Relaxed structures: Fm-3m Al(111) on I41md TaAs(001)

14 cells of Al(111) on 8 of TaAs(001), with [1-21] along [1-10]; the film is strained by −0.2% and −1.2% in the plane and +0.8% along its normal. The learned potential PET-MAD placed the film on the substrate, for up to three pairs of terminations. DFT then relaxed up to 6 Å on each side of the interface, with the rest of the substrate held and the rest of the film rigid, and the same atoms of each slab alone.

The interface (Al84As32Ta32), relaxed in r2SCAN+rVV10:
148
Lattice="3.4374 3.4374 0 -13.7497 13.7497 0 0 0 38.4" pbc="T T F"
As 0.003 1.709 7.452
As -3.434 5.146 7.452
As 0.003 5.146 7.452
As -6.871 8.584 7.452
As -3.434 8.584 7.452
As -10.309 12.021 7.452
As -6.871 12.021 7.452
As -10.309 15.458 7.452
Ta -1.712 3.426 8.41
Ta 1.725 3.426 8.41
Ta -5.15 6.864 8.41
Ta -1.712 6.864 8.41
Ta -8.587 10.301 8.41
Ta -5.15 10.301 8.41
Ta -12.024 13.739 8.41
Ta -8.587 13.739 8.41
As -3.433 3.435 10.414
As 0.004 3.435 10.414
As -6.87 6.873 10.414
As -3.433 6.873 10.414
As -10.308 10.31 10.414
As -6.87 10.31 10.414
As -13.745 13.748 10.414
As -10.308 13.748 10.414
Ta -1.715 1.717 11.397
Ta -5.152 5.155 11.397
Ta -1.715 5.155 11.397
Ta -8.59 8.592 11.397
Ta -5.152 8.592 11.397
Ta -12.027 12.03 11.397
Ta -8.59 12.03 11.397
Ta -12.027 15.467 11.397
As -1.707 3.441 13.344
As 1.718 3.433 13.343
As -5.158 6.871 13.343
As -1.713 6.872 13.337
As -8.589 10.307 13.341
As -5.15 10.316 13.342
As -12.023 13.754 13.337
As -8.581 13.753 13.343
Ta 0 1.71 14.31
Ta -3.433 5.155 14.31
Ta 0.012 5.163 14.305
Ta -6.869 8.599 14.313
Ta -3.439 8.585 14.294
Ta -10.298 12.037 14.291
Ta -6.869 12.026 14.315
Ta -10.304 15.474 14.31
As -1.715 1.715 16.276
As -1.682 5.187 16.27
As -1.756 8.541 16.257
As -8.585 8.597 16.284
As -5.128 8.631 16.265
As -8.611 11.994 16.265
As -11.975 12.093 16.253
As -12.047 15.45 16.273
Ta -3.5 6.82 17.142
Ta -0.002 3.436 17.21
Ta -3.393 3.48 17.205
Ta -6.819 6.905 17.204
Ta -6.865 10.313 17.213
Ta -6.925 13.723 17.172
Ta -10.229 13.816 17.182
Ta -10.329 17.153 17.181
Al 0.58 1.281 19.425
Al 1.481 3.814 19.447
Al -3.312 5.127 19.443
Al -2.523 7.833 19.391
Al -9.076 10.935 19.423
Al -6.532 11.824 19.437
Al -1.478 3.123 19.484
Al -0.613 5.671 19.477
Al -5.208 7.032 19.461
Al -7.226 8.86 19.473
Al -4.681 9.739 19.478
Al -11.25 12.864 19.451
Al -8.512 13.668 19.474
Al -10.431 15.568 19.458
Al 1.74 2.254 21.731
Al -4.89 5.455 21.719
Al -8.818 9.376 21.746
Al -8.089 12.087 21.732
Al -0.969 1.529 21.752
Al -2.937 3.49 21.792
Al -0.223 4.215 21.788
Al -2.188 6.196 21.754
Al -6.856 7.409 21.79
Al -4.151 8.16 21.761
Al -6.131 10.122 21.787
Al -10.78 11.345 21.771
Al -12.752 13.316 21.769
Al -10.054 14.043 21.784
Al 0.184 2.673 24.092
Al 2.884 3.41 24.092
Al -1.781 4.638 24.092
Al 0.92 5.374 24.092
Al -3.745 6.602 24.092
Al -1.044 7.338 24.092
Al -5.709 8.566 24.092
Al -3.008 9.303 24.092
Al -7.673 10.53 24.092
Al -4.973 11.267 24.092
Al -9.638 12.495 24.092
Al -6.937 13.231 24.092
Al -11.602 14.459 24.092
Al -8.901 15.195 24.092
Al 0.593 1.118 26.406
Al -1.371 3.083 26.406
Al 1.329 3.819 26.406
Al -3.336 5.047 26.406
Al -0.635 5.783 26.406
Al -5.3 7.011 26.406
Al -2.599 7.748 26.406
Al -7.264 8.975 26.406
Al -4.563 9.712 26.406
Al -9.228 10.94 26.406
Al -6.528 11.676 26.406
Al -11.193 12.904 26.406
Al -8.492 13.64 26.406
Al -10.456 15.605 26.406
Al -0.965 1.52 28.715
Al 1.736 2.257 28.715
Al -2.929 3.485 28.715
Al -0.228 4.221 28.715
Al -4.894 5.449 28.715
Al -2.193 6.185 28.715
Al -6.858 7.413 28.715
Al -4.157 8.15 28.715
Al -8.822 9.377 28.715
Al -6.121 10.114 28.715
Al -10.786 11.341 28.715
Al -8.085 12.078 28.715
Al -12.75 13.306 28.715
Al -10.05 14.042 28.715
Al 0.174 2.666 31.045
Al 2.875 3.403 31.045
Al -1.79 4.63 31.045
Al 0.911 5.367 31.045
Al -3.754 6.595 31.045
Al -1.053 7.331 31.045
Al -5.718 8.559 31.045
Al -3.018 9.296 31.045
Al -7.683 10.523 31.045
Al -4.982 11.26 31.045
Al -9.647 12.487 31.045
Al -6.946 13.224 31.045
Al -11.611 14.452 31.045
Al -8.91 15.188 31.045

The strained slab of Fm-3m Al(111) alone (Al84), relaxed in r2SCAN+rVV10:
84
Lattice="3.4374 3.4374 0 -13.7497 13.7497 0 0 0 25.6" pbc="T T F"
Al 0.634 1.162 6.968
Al -1.331 3.126 6.968
Al 1.37 3.863 6.968
Al -3.295 5.09 6.968
Al -0.594 5.827 6.968
Al -5.259 7.055 6.968
Al -2.558 7.791 6.968
Al -7.223 9.019 6.968
Al -4.522 9.755 6.968
Al -9.188 10.983 6.968
Al -6.487 11.72 6.968
Al -11.152 12.947 6.968
Al -8.451 13.684 6.968
Al -10.415 15.648 6.968
Al -0.933 1.563 9.313
Al 1.768 2.299 9.313
Al -2.897 3.527 9.313
Al -0.196 4.263 9.313
Al -4.861 5.491 9.313
Al -2.16 6.228 9.313
Al -6.826 7.455 9.313
Al -4.125 8.192 9.313
Al -8.79 9.42 9.313
Al -6.089 10.156 9.313
Al -10.754 11.384 9.313
Al -8.053 12.12 9.313
Al -12.718 13.348 9.313
Al -10.017 14.085 9.313
Al 0.206 2.704 11.642
Al 2.906 3.441 11.642
Al -1.759 4.668 11.642
Al 0.942 5.405 11.642
Al -3.723 6.633 11.642
Al -1.022 7.369 11.642
Al -5.687 8.597 11.642
Al -2.986 9.333 11.642
Al -7.651 10.561 11.642
Al -4.951 11.298 11.642
Al -9.616 12.525 11.642
Al -6.915 13.262 11.642
Al -11.58 14.49 11.642
Al -8.879 15.226 11.642
Al 0.615 1.149 13.956
Al -1.349 3.113 13.956
Al 1.351 3.85 13.956
Al -3.314 5.078 13.956
Al -0.613 5.814 13.956
Al -5.278 7.042 13.956
Al -2.577 7.778 13.956
Al -7.242 9.006 13.956
Al -4.541 9.743 13.956
Al -9.206 10.97 13.956
Al -6.506 11.707 13.956
Al -11.171 12.935 13.956
Al -8.47 13.671 13.956
Al -10.434 15.635 13.956
Al -0.943 1.551 16.265
Al 1.758 2.288 16.265
Al -2.907 3.515 16.265
Al -0.206 4.252 16.265
Al -4.872 5.48 16.265
Al -2.171 6.216 16.265
Al -6.836 7.444 16.265
Al -4.135 8.18 16.265
Al -8.8 9.408 16.265
Al -6.099 10.145 16.265
Al -10.764 11.372 16.265
Al -8.063 12.109 16.265
Al -12.728 13.336 16.265
Al -10.028 14.073 16.265
Al 0.196 2.697 18.595
Al 2.897 3.434 18.595
Al -1.768 4.661 18.595
Al 0.933 5.398 18.595
Al -3.732 6.625 18.595
Al -1.031 7.362 18.595
Al -5.696 8.59 18.595
Al -2.996 9.326 18.595
Al -7.661 10.554 18.595
Al -4.96 11.29 18.595
Al -9.625 12.518 18.595
Al -6.924 13.255 18.595
Al -11.589 14.482 18.595
Al -8.888 15.219 18.595
